Relaxed surfaces of SeSn28O41 (P1)

Miller indices refer to the conventional cell with roughly a = 14.3 Å, b = 14.3 Å, c = 10.8 Å, alpha = 90.0°, beta = 48.7°, gamma = 120.0°. A slab's termination, or an adsorbate's site, needn't be the most stable one. Unless it was free, the lattice is the bulk crystal's, which may come from another functional.

A (001) slab (82 O, 2 Se and 56 Sn atoms), relaxed in r2SCAN+rVV10 with the first 56 atoms held:
140
Lattice="14.1104 0 0 -7.0434 12.236 0 0 0 25.9673" pbc="T T F"
O -0.653 9.809 10.445
O -2.552 12.132 10.443
O 7.432 0.627 10.495
O 10.433 1.052 10.45
O -0.552 1.671 10.453
O 2.378 2.327 10.502
O 11.505 4.084 10.51
O 0.323 4.546 10.476
O 9.569 6.366 10.517
O -1.516 6.911 10.48
O 1.382 7.617 10.5
O 7.572 8.778 10.535
O -3.612 9.368 10.466
O 2.454 10.448 10.454
O 5.434 11.122 10.484
O -5.682 11.599 10.453
O 5.347 2.695 10.574
O 8.599 3.321 10.566
O 3.371 5.153 10.565
O 4.325 8.152 10.566
Se 6.496 5.951 11.493
Sn 2.763 0.511 11.569
Sn 11.821 2.246 11.566
Sn 1.631 5.792 11.617
Sn -3.205 7.591 11.602
Sn 5.788 9.345 11.627
Sn 0.718 11.013 11.562
Sn 6.938 3.282 11.88
Sn 0.491 2.787 14.087
Sn 9.557 4.597 14.111
Sn 4.444 6.334 14.124
Sn 3.477 11.514 14.141
Sn 5.518 0.941 14.209
Sn -0.54 8.127 14.243
Sn -5.509 9.798 14.164
O 11.947 0.501 15.186
O 0.82 0.968 15.179
O 3.762 1.653 15.215
O 6.89 2.252 15.227
O 9.894 2.743 15.163
O -1.26 3.412 15.176
O 1.871 4.015 15.179
O 4.849 4.473 15.165
O 7.792 5.166 15.18
O -3.172 5.806 15.221
O -0.203 6.254 15.238
O 2.712 6.956 15.241
O 5.901 7.513 15.189
O 8.916 7.968 15.233
O 3.827 9.698 15.221
O 6.812 10.391 15.21
O 1.742 12.158 15.246
O -4.132 11 15.3
O -2.225 8.682 15.438
O 0.83 9.275 15.405
O -1.183 11.421 15.408
Sn 0.758 10.999 7.142
Sn 2.762 0.572 7.165
Sn 11.806 2.301 7.17
Sn 1.802 5.776 7.222
Sn -3.322 7.492 7.196
Sn 6.768 4.103 7.298
Sn 5.801 9.176 7.253
O 12.165 0.461 8.231
O 1 1.15 8.236
O -0.886 3.494 8.243
O -1.89 8.716 8.238
O 1.097 9.183 8.235
O -3.938 10.956 8.219
O -0.988 11.625 8.227
O 2.143 12.226 8.229
O 4.15 1.788 8.273
O 7.125 2.233 8.292
O 10.063 2.917 8.276
O 2.126 3.949 8.29
O -2.961 5.675 8.275
O 0.014 6.369 8.26
O 9.056 8.133 8.299
O 4.038 9.867 8.266
O 7.179 10.486 8.253
O 3.182 6.978 8.351
O 5.091 4.661 8.493
O 8.15 5.246 8.454
O 6.136 7.409 8.458
Sn 5.761 1.095 9.347
Sn 8.813 1.679 9.342
Sn -2.271 10.428 9.327
Sn 6.787 12.195 9.344
Sn 0.736 2.861 9.363
Sn -1.281 5.187 9.36
Sn -0.263 8.097 9.354
Sn 2.741 8.708 9.391
Sn -5.287 9.896 9.365
Sn 3.776 11.598 9.352
Sn 3.757 3.443 9.474
Sn 9.816 4.603 9.469
Sn 7.859 6.994 9.526
Sn 4.729 6.379 9.585
Sn 2.466 0.494 16.336
Sn 8.548 1.679 16.313
Sn 11.564 2.214 16.271
Sn 3.502 3.386 16.296
Sn 6.511 3.978 16.293
Sn -1.559 5.116 16.291
Sn 1.487 5.704 16.297
Sn 7.525 6.883 16.302
Sn 5.51 9.207 16.302
Sn 6.53 12.118 16.299
Sn -3.562 7.465 16.417
Sn 2.49 8.628 16.426
Sn -2.592 10.398 16.539
Sn 0.534 11.014 16.486
O 10.221 1.152 17.41
O 13.184 1.594 17.393
O 2.183 2.236 17.401
O 5.157 2.91 17.427
O 8.156 3.383 17.4
O 11.288 3.918 17.391
O 0.111 4.645 17.436
O 3.117 5.077 17.399
O 6.245 5.695 17.402
O 9.168 6.348 17.445
O 7.113 8.567 17.426
O 5.276 10.934 17.423
O -5.939 11.638 17.443
O 7.3 0.561 17.492
O -1.973 6.712 17.523
O 1.27 7.346 17.526
O 4.183 8.105 17.454
O -3.958 9.173 17.503
O 2.24 10.382 17.476
O -2.991 12.183 17.51
Sn 0.45 2.799 18.507
Sn 9.56 4.534 18.514
Sn 4.511 6.269 18.514
Se -0.874 9.966 18.466
Sn 5.514 1.131 18.581
Sn 8.425 9.812 18.562
Sn 3.593 11.613 18.551
Sn -0.401 7.297 18.842
